Relaxed structures from a DFT study of gaseous C2F2; name: difluoroacetylene

They can include metastable forms and fragments. An ion may have rearranged or come apart. Learned potentials proposed many of the starting structures.

The neutral form of the molecule with SMILES FC#CF (2 C and 2 F atoms, singlet), relaxed in ωB97X-D3(BJ):
4
pbc="F F F"
F -1.867 0.174 -0.096
C -0.588 0.054 -0.03
C 0.588 -0.054 0.03
F 1.867 -0.174 0.096

The cation of the molecule with SMILES FC#CF (2 C and 2 F atoms, charge +1, doublet), relaxed in ωB97X-D3(BJ):
4
pbc="F F F"
F -1.833 0.149 -0.099
C -0.611 0.049 -0.033
C 0.611 -0.049 0.033
F 1.833 -0.149 0.099

The anion of the molecule with SMILES FC#CF (2 C and 2 F atoms, charge -1, doublet), relaxed in ωB97X-D3(BJ):
4
pbc="F F F"
F -1.568 -0.434 0.802
C -0.287 0.058 0.59
C 0.287 -0.057 -0.591
F 1.568 0.433 -0.802
